Relaxed crystal structures

Sr2AlOsO6 (Fm-3m), relaxed in r2SCAN:
{"group": "Fm-3m", "cell": {"a": 7.719}, "sites": [["Sr", "8c", 0.25, 0.25, 0.25], ["Al", "4a", 0, 0, 0], ["Os", "4b", 0.5, 0.5, 0.5], ["O", "24e", 0.2464, 0, 0]]}

Sr2CuTaO6 (Fm-3m), relaxed in r2SCAN:
{"group": "Fm-3m", "cell": {"a": 7.874}, "sites": [["Sr", "8c", 0.25, 0.25, 0.25], ["Ta", "4a", 0, 0, 0], ["Cu", "4b", 0.5, 0.5, 0.5], ["O", "24e", 0.25, 0, 0]]}

Sr2BeIrO6 (Fm-3m), relaxed in r2SCAN:
{"group": "Fm-3m", "cell": {"a": 7.626}, "sites": [["Sr", "8c", 0.25, 0.25, 0.25], ["Be", "4a", 0, 0, 0], ["Ir", "4b", 0.5, 0.5, 0.5], ["O", "24e", 0.2468, 0, 0]]}

Sr2HfReO6 (Fm-3m), relaxed in r2SCAN:
{"group": "Fm-3m", "cell": {"a": 8.098}, "sites": [["Sr", "8c", 0.25, 0.25, 0.25], ["Hf", "4a", 0, 0, 0], ["Re", "4b", 0.5, 0.5, 0.5], ["O", "24e", 0.2532, 0, 0]]}

Sr2ScOsO6 (Fm-3m), relaxed in r2SCAN:
{"group": "Fm-3m", "cell": {"a": 8.009}, "sites": [["Sr", "8c", 0.25, 0.25, 0.25], ["Sc", "4a", 0, 0, 0], ["Os", "4b", 0.5, 0.5, 0.5], ["O", "24e", 0.257, 0, 0]]}
